Relaxed structures: Pm-3m NiAl(110) on Cmcm FeAl6(001)

4 cells of NiAl(110) on 2 of FeAl6(001), with [1-11] along [1-10]; the film is strained by +3.8% and −1.8% in the plane and −0.2% along its normal. The learned potential PET-MAD placed the film on the substrate, for up to three pairs of terminations. DFT then relaxed up to 6 Å on each side of the interface, with the rest of the substrate held and the rest of the film rigid, and the same atoms of each slab alone.

The interface (60 Al, 6 Fe and 24 Ni atoms), relaxed in r2SCAN+rVV10:
90
Lattice="4.8765 0 0 1.3798 9.655 0 0 0 38.4" pbc="T T F"
Al 3.418 1.676 7.211
Al 4.108 6.504 7.211
Al 0.915 2.514 8.386
Al 2.944 4.271 8.394
Al 1.605 7.342 8.386
Al 3.634 9.099 8.394
Fe 4.707 0.196 8.597
Fe 5.397 5.023 8.597
Al 3.4 1.702 9.83
Al 4.09 6.529 9.83
Al 0.969 0.858 10.643
Al 4.581 3.987 10.644
Al 1.659 5.686 10.643
Al 5.271 8.814 10.644
Al 2.154 3.139 11.49
Al 2.844 7.967 11.49
Al 2.644 0.528 12.807
Al 4.669 2.285 12.807
Fe 0.85 4.643 12.807
Al 3.334 5.356 12.807
Al 5.359 7.113 12.807
Fe 1.54 9.471 12.807
Al 2.167 3.125 14.12
Al 2.856 7.952 14.12
Al 1.01 0.845 14.971
Al 4.551 4.044 14.98
Al 1.712 5.642 14.993
Al 5.255 8.887 14.953
Al 4.11 6.575 15.893
Al 3.412 1.8 15.973
Al 0.966 2.584 17.023
Al 1.623 7.412 17.014
Fe 4.751 0.217 17.12
Al 3.65 9.183 17.107
Fe 5.436 5.056 17.164
Al 2.977 4.364 17.268
Al 3.984 6.599 18.62
Al 3.435 1.727 18.791
Al 1.04 0.941 19.166
Al 5.438 8.736 19.158
Al 5.033 3.836 19.254
Al 1.583 5.969 19.294
Ni 2.653 0.174 20.997
Ni 4.343 2.424 21.052
Ni 2.56 7.298 21.059
Al 1.895 2.532 21.213
Al 3.384 4.902 21.2
Ni 0.945 4.838 21.309
Al 4.974 7.287 21.283
Al 1.606 9.653 21.397
Ni 1.073 1.292 23.206
Al 3.49 1.269 23.174
Al 5.027 3.647 23.232
Ni 2.594 3.72 23.216
Al 1.774 6.12 23.213
Ni 4.203 6.071 23.204
Al 3.332 8.515 23.165
Ni 5.756 8.466 23.316
Al 0.286 0.074 25.23
Ni 2.721 0.056 25.213
Al 1.838 2.474 25.22
Ni 4.265 2.469 25.217
Ni 0.961 4.886 25.243
Al 3.4 4.887 25.228
Ni 2.547 7.307 25.215
Al 4.971 7.282 25.243
Ni 1.061 1.265 27.244
Al 3.499 1.265 27.234
Ni 2.625 3.679 27.244
Al 5.063 3.679 27.234
Al 1.751 6.092 27.234
Ni 4.189 6.093 27.244
Al 3.315 8.506 27.234
Ni 5.753 8.506 27.244
Ni 2.716 0.058 29.205
Ni 4.28 2.472 29.205
Ni 0.968 4.886 29.205
Ni 2.532 7.3 29.205
Al 0.278 0.059 29.258
Al 1.842 2.472 29.258
Al 3.406 4.886 29.258
Al 4.97 7.3 29.258
Ni 1.061 1.265 31.172
Ni 2.625 3.679 31.172
Ni 4.189 6.092 31.172
Ni 5.753 8.506 31.172
Al 3.499 1.267 31.3
Al 5.063 3.681 31.3
Al 1.75 6.095 31.3
Al 3.314 8.508 31.3

The slab of Cmcm FeAl6(001) alone (36 Al and 6 Fe atoms), relaxed in r2SCAN+rVV10:
42
Lattice="4.8765 0 0 1.3798 9.655 0 0 0 25.6" pbc="T T F"
Al 3.418 1.676 6.737
Al 4.108 6.504 6.737
Al 0.915 2.514 7.913
Al 2.944 4.271 7.92
Al 1.605 7.342 7.913
Al 3.634 9.099 7.92
Fe 4.707 0.196 8.123
Fe 5.397 5.023 8.123
Al 3.4 1.702 9.356
Al 4.09 6.529 9.356
Al 0.969 0.858 10.17
Al 4.581 3.987 10.17
Al 1.659 5.686 10.17
Al 5.271 8.814 10.17
Al 2.154 3.139 11.016
Al 2.844 7.967 11.016
Al 2.644 0.528 12.333
Al 4.669 2.285 12.333
Fe 0.85 4.643 12.333
Al 3.334 5.356 12.333
Al 5.359 7.113 12.333
Fe 1.54 9.471 12.333
Al 2.167 3.125 13.646
Al 2.856 7.952 13.646
Al 0.876 0.912 14.524
Al 4.602 3.932 14.536
Al 1.566 5.74 14.524
Al 5.292 8.759 14.536
Al 3.295 1.719 15.492
Al 3.985 6.546 15.492
Fe 4.638 0.158 16.647
Al 2.863 4.276 16.631
Fe 5.328 4.986 16.647
Al 3.553 9.104 16.631
Al 0.788 2.507 16.875
Al 1.478 7.335 16.875
Al 3.292 1.719 18.21
Al 3.982 6.546 18.211
Al 0.973 0.503 18.848
Al 1.664 5.329 18.848
Al 4.337 4.007 18.958
Al 5.027 8.835 18.958

The strained slab of Pm-3m NiAl(110) alone (24 Al and 24 Ni atoms), relaxed in r2SCAN+rVV10:
48
Lattice="4.8765 0 0 1.3798 9.655 0 0 0 24" pbc="T T F"
Al 0.273 0.058 6.9
Al 1.837 2.472 6.9
Al 3.401 4.885 6.9
Al 4.965 7.299 6.9
Ni 2.711 0.059 7.077
Ni 4.275 2.471 7.077
Ni 0.962 4.884 7.077
Ni 2.526 7.298 7.077
Ni 1.055 1.264 8.997
Al 3.493 1.264 8.979
Ni 2.619 3.679 8.997
Al 5.057 3.678 8.979
Al 1.745 6.092 8.979
Ni 4.183 6.092 8.997
Al 3.309 8.506 8.978
Ni 5.747 8.505 8.997
Al 0.273 0.057 10.995
Ni 2.712 0.057 10.988
Al 1.838 2.471 10.995
Ni 4.276 2.47 10.988
Ni 0.963 4.884 10.988
Al 3.402 4.885 10.996
Ni 2.527 7.299 10.988
Al 4.965 7.298 10.995
Ni 1.056 1.263 13.01
Al 3.494 1.263 13
Ni 2.62 3.677 13.01
Al 5.058 3.677 13
Al 1.746 6.09 13
Ni 4.184 6.091 13.01
Al 3.31 8.504 13
Ni 5.748 8.505 13.01
Al 0.273 0.057 15.024
Ni 2.711 0.057 14.971
Al 1.837 2.471 15.024
Ni 4.275 2.47 14.971
Ni 0.963 4.884 14.971
Al 3.401 4.884 15.024
Ni 2.527 7.298 14.971
Al 4.965 7.298 15.024
Ni 1.056 1.263 16.938
Ni 2.62 3.677 16.938
Ni 4.184 6.091 16.938
Ni 5.748 8.504 16.938
Al 3.494 1.265 17.066
Al 5.058 3.679 17.066
Al 1.746 6.093 17.066
Al 3.309 8.507 17.066

The interface (60 Al, 6 Fe and 24 Ni atoms), relaxed in r2SCAN+rVV10:
90
Lattice="4.8765 0 0 1.3798 9.655 0 0 0 38.4" pbc="T T F"
Al 4.303 3.994 7.536
Al 4.993 8.821 7.536
Al 0.988 0.421 7.638
Al 1.678 5.248 7.638
Al 3.262 1.711 8.257
Al 3.952 6.539 8.257
Al 0.786 2.494 9.562
Al 1.476 7.321 9.562
Fe 4.623 0.156 9.78
Fe 5.313 4.984 9.78
Al 2.836 4.25 9.896
Al 3.525 9.077 9.896
Al 3.303 1.7 10.967
Al 3.993 6.528 10.967
Al 0.875 0.909 11.909
Al 4.611 3.935 11.901
Al 1.565 5.737 11.909
Al 5.3 8.762 11.901
Al 2.167 3.125 12.758
Al 2.856 7.952 12.758
Al 2.644 0.528 14.071
Al 4.669 2.285 14.071
Fe 0.85 4.643 14.071
Al 3.334 5.356 14.071
Al 5.359 7.113 14.071
Fe 1.54 9.471 14.071
Al 2.828 7.909 15.328
Al 2.141 3.087 15.353
Al 1.181 0.692 16.334
Al 4.567 3.936 16.27
Al 1.711 5.61 16.298
Al 5.29 8.731 16.375
Al 3.638 1.58 16.76
Al 4.166 6.387 16.768
Al 1.492 2.817 18.083
Fe 5.325 4.996 18.418
Al 2.377 7.859 18.364
Fe 4.881 0.387 18.487
Al 2.874 5.184 18.708
Al 2.479 0.404 18.902
Al 4.832 7.461 18.931
Al 4.018 2.781 19.047
Ni 1.552 6.379 20.514
Ni 3.219 8.524 20.653
Al 0.863 1.457 20.808
Ni 3.324 1.466 20.929
Al 2.286 3.86 20.915
Al 5.662 8.83 20.904
Ni 4.769 3.867 20.995
Al 3.992 6.165 20.973
Al 2.465 0.209 22.828
Al 2.339 7.475 22.785
Ni 4.794 7.518 22.85
Ni 4.908 0.305 22.904
Ni 1.595 2.624 22.866
Al 4.049 2.653 22.927
Ni 3.222 5.016 22.92
Al 0.791 5.105 22.871
Ni 1.589 6.281 24.84
Al 0.838 1.448 24.892
Ni 3.259 1.429 24.886
Al 2.407 3.852 24.888
Ni 4.851 3.877 24.899
Al 4.012 6.287 24.867
Ni 3.101 8.689 24.859
Al 5.547 8.684 24.87
Ni 0.078 0.237 26.893
Al 2.516 0.236 26.884
Ni 1.642 2.65 26.893
Al 4.08 2.65 26.884
Al 0.767 5.064 26.884
Ni 3.206 5.064 26.893
Al 2.332 7.478 26.884
Ni 4.77 7.478 26.893
Al 0.859 1.444 28.907
Ni 3.297 1.444 28.855
Al 2.423 3.858 28.907
Ni 4.861 3.857 28.855
Ni 1.549 6.271 28.855
Al 3.987 6.271 28.907
Ni 3.113 8.685 28.855
Al 5.551 8.685 28.907
Ni 0.077 0.236 30.821
Ni 1.641 2.65 30.821
Ni 3.205 5.064 30.821
Ni 4.77 7.478 30.821
Al 2.516 0.239 30.95
Al 4.08 2.652 30.95
Al 0.767 5.066 30.95
Al 2.331 7.48 30.95

The slab of Cmcm FeAl6(001) alone (36 Al and 6 Fe atoms), relaxed in r2SCAN+rVV10:
42
Lattice="4.8765 0 0 1.3798 9.655 0 0 0 25.6" pbc="T T F"
Al 4.303 3.994 6.733
Al 4.993 8.821 6.733
Al 0.988 0.421 6.835
Al 1.678 5.248 6.835
Al 3.262 1.711 7.455
Al 3.952 6.539 7.455
Al 0.786 2.494 8.76
Al 1.476 7.321 8.76
Fe 4.623 0.156 8.978
Fe 5.313 4.984 8.978
Al 2.836 4.25 9.094
Al 3.525 9.077 9.094
Al 3.303 1.7 10.165
Al 3.993 6.528 10.165
Al 0.875 0.909 11.106
Al 4.611 3.935 11.098
Al 1.565 5.737 11.106
Al 5.3 8.762 11.098
Al 2.167 3.125 11.955
Al 2.856 7.952 11.955
Al 2.644 0.528 13.269
Al 4.669 2.285 13.269
Fe 0.85 4.643 13.269
Al 3.334 5.356 13.269
Al 5.359 7.113 13.269
Fe 1.54 9.471 13.269
Al 2.166 3.122 14.587
Al 2.856 7.949 14.587
Al 0.959 0.867 15.477
Al 4.569 4.014 15.477
Al 1.649 5.695 15.477
Al 5.259 8.842 15.477
Al 3.364 1.754 16.339
Al 4.054 6.581 16.339
Fe 4.691 0.224 17.51
Fe 5.381 5.052 17.51
Al 0.889 2.553 17.775
Al 2.922 4.318 17.78
Al 1.579 7.38 17.775
Al 3.612 9.145 17.78
Al 3.407 1.709 18.959
Al 4.096 6.536 18.959

The interface (60 Al, 6 Fe and 24 Ni atoms), relaxed in r2SCAN+rVV10:
90
Lattice="4.8765 0 0 1.3798 9.655 0 0 0 38.4" pbc="T T F"
Al 0.75 2.541 7.623
Al 2.941 4.451 7.622
Al 1.44 7.369 7.623
Al 3.631 9.278 7.622
Fe 4.741 0.156 7.877
Fe 5.431 4.984 7.877
Al 3.327 1.79 8.732
Al 4.017 6.618 8.732
Al 0.926 0.887 9.867
Al 4.556 4.034 9.867
Al 1.616 5.714 9.867
Al 5.246 8.862 9.867
Al 2.156 3.136 10.642
Al 2.846 7.963 10.642
Al 2.633 0.539 12.003
Al 4.661 2.293 12.002
Fe 0.848 4.644 12.037
Al 3.323 5.366 12.003
Al 5.351 7.121 12.002
Fe 1.538 9.472 12.037
Al 2.167 3.125 13.307
Al 2.856 7.952 13.307
Al 0.946 0.861 14.168
Al 4.613 3.934 14.177
Al 1.668 5.676 14.174
Al 5.265 8.804 14.183
Al 4.098 6.49 14.98
Al 3.353 1.702 15.083
Al 2.93 4.264 16.212
Al 0.853 2.506 16.304
Al 1.533 7.361 16.311
Al 3.551 9.146 16.286
Fe 4.649 0.181 16.414
Fe 5.413 4.992 16.462
Al 3.909 6.546 17.555
Al 3.304 1.681 17.792
Al 4.317 4.13 18.539
Al 5.128 8.796 18.48
Al 0.828 1.095 18.598
Al 1.868 3.571 18.64
Al 1.399 6.075 18.755
Al 2.727 8.241 18.998
Ni 3.982 2.377 20.224
Ni 2.433 0.128 20.399
Ni 5.499 4.676 20.638
Al 3.038 4.749 20.84
Al 4.543 7.149 20.787
Al 1.501 2.325 20.948
Ni 2.08 7.054 20.932
Al 6.188 9.593 20.887
Al 3.152 1.112 22.728
Al 4.632 3.504 22.744
Al 1.309 5.89 22.844
Ni 3.761 5.949 22.801
Ni 5.428 8.309 22.786
Al 2.984 8.379 22.778
Ni 0.713 1.1 22.861
Ni 2.19 3.561 22.861
Al 1.454 2.315 24.825
Ni 3.889 2.309 24.779
Al 3.011 4.736 24.821
Ni 5.435 4.709 24.814
Ni 2.15 7.148 24.809
Al 4.584 7.145 24.808
Al 6.155 9.544 24.813
Ni 3.728 9.566 24.781
Ni 0.671 1.105 26.822
Al 3.109 1.105 26.812
Ni 2.235 3.519 26.822
Al 4.673 3.519 26.812
Al 1.361 5.933 26.812
Ni 3.799 5.933 26.822
Al 2.925 8.347 26.812
Ni 5.363 8.347 26.822
Al 1.452 2.313 28.836
Ni 3.89 2.313 28.783
Al 3.016 4.726 28.836
Ni 5.455 4.726 28.783
Ni 2.142 7.14 28.783
Al 4.58 7.14 28.836
Ni 3.706 9.554 28.783
Al 6.144 9.554 28.836
Ni 0.671 1.105 30.75
Ni 2.235 3.519 30.75
Ni 3.799 5.933 30.75
Ni 5.363 8.347 30.75
Al 3.109 1.108 30.878
Al 4.673 3.521 30.878
Al 1.361 5.935 30.878
Al 2.925 8.349 30.878

The slab of Cmcm FeAl6(001) alone (36 Al and 6 Fe atoms), relaxed in r2SCAN+rVV10:
42
Lattice="4.8765 0 0 1.3798 9.655 0 0 0 25.6" pbc="T T F"
Al 0.75 2.541 6.843
Al 2.941 4.451 6.841
Al 1.44 7.369 6.843
Al 3.631 9.278 6.841
Fe 4.741 0.156 7.097
Fe 5.431 4.984 7.097
Al 3.327 1.79 7.951
Al 4.017 6.618 7.951
Al 0.926 0.887 9.087
Al 4.556 4.034 9.087
Al 1.616 5.714 9.087
Al 5.246 8.862 9.087
Al 2.156 3.136 9.861
Al 2.846 7.963 9.861
Al 2.633 0.539 11.223
Al 4.661 2.293 11.222
Al 3.323 5.366 11.223
Al 5.351 7.121 11.222
Fe 0.848 4.644 11.257
Fe 1.538 9.472 11.257
Al 2.167 3.125 12.527
Al 2.856 7.952 12.527
Al 0.959 0.872 13.421
Al 4.58 3.986 13.396
Al 1.646 5.692 13.391
Al 5.273 8.811 13.42
Al 3.386 1.722 14.274
Al 4.05 6.559 14.276
Al 2.921 4.329 15.547
Al 3.573 9.171 15.549
Al 0.851 2.584 15.585
Fe 5.383 5.052 15.55
Al 1.539 7.368 15.566
Fe 4.675 0.199 15.661
Al 3.287 1.849 16.889
Al 4.136 6.557 16.953
Al 1.743 5.548 17.729
Al 0.898 1.088 17.892
Al 4.533 3.954 17.866
Al 4.91 9.054 17.905
Al 2.423 8.123 18.199
Al 2.17 3.17 18.997
